Relaxed crystal structures

Sc3ZrH4S2 (P3m1), relaxed in PBEsol:
{"group": "P3m1", "cell": {"a": 3.477, "c": 11.569}, "sites": [["Zr", "1b", "1/3", "2/3", 0.14], ["Sc", "1b", "1/3", "2/3", 0.6423], ["Sc", "1c", "2/3", "1/3", 0.3729], ["Sc", "1c", "2/3", "1/3", 0.8675], ["H", "1b", "1/3", "2/3", 0.3159], ["H", "1b", "1/3", "2/3", 0.8161], ["H", "1c", "2/3", "1/3", 0.1964], ["H", "1c", "2/3", "1/3", 0.6939], ["S", "1a", 0, 0, 0.0028], ["S", "1a", 0, 0, 0.5068]]}

Sc2HOS (P3m1), relaxed in r2SCAN:
{"group": "P3m1", "cell": {"a": 3.517, "c": 6.153}, "sites": [["Sc", "1b", "1/3", "2/3", 0.29], ["Sc", "1c", "2/3", "1/3", 0.7237], ["H", "1b", "1/3", "2/3", 0.6318], ["O", "1c", "2/3", "1/3", 0.3778], ["S", "1a", 0, 0, -0.0052]]}

Sc4SiPS2 (I4/mmm), relaxed in PBEsol:
{"group": "I4/mmm", "cell": {"a": 5.243, "c": 10.458}, "sites": [["Sc", "4c", 0, 0.5, 0], ["Sc", "4e", 0, 0, 0.2528], ["Si", "2a", 0, 0, 0], ["P", "2b", 0, 0, 0.5], ["S", "4d", 0, 0.5, 0.25]]}

Sc2PS (R-3m), relaxed in PBEsol:
{"group": "R-3m", "cell": {"a": 3.676, "c": 18.075}, "sites": [["Sc", "6c", 0, 0, 0.2524], ["P", "3a", 0, 0, 0], ["S", "3b", 0, 0, 0.5]]}

Sc2PS (P4/mmm), relaxed in r2SCAN:
{"group": "P4/mmm", "cell": {"a": 3.724, "c": 5.26}, "sites": [["Sc", "1a", 0, 0, 0], ["Sc", "1d", 0.5, 0.5, 0.5], ["P", "1c", 0.5, 0.5, 0], ["S", "1b", 0, 0, 0.5]]}

YSc2P2S (Immm), relaxed in PBEsol:
{"group": "Immm", "cell": {"a": 3.783, "b": 11.347, "c": 5.33}, "sites": [["Y", "2c", 0.5, 0.5, 0], ["Sc", "4h", 0, 0.3305, 0.5], ["P", "4g", 0, 0.3257, 0], ["S", "2a", 0, 0, 0]]}
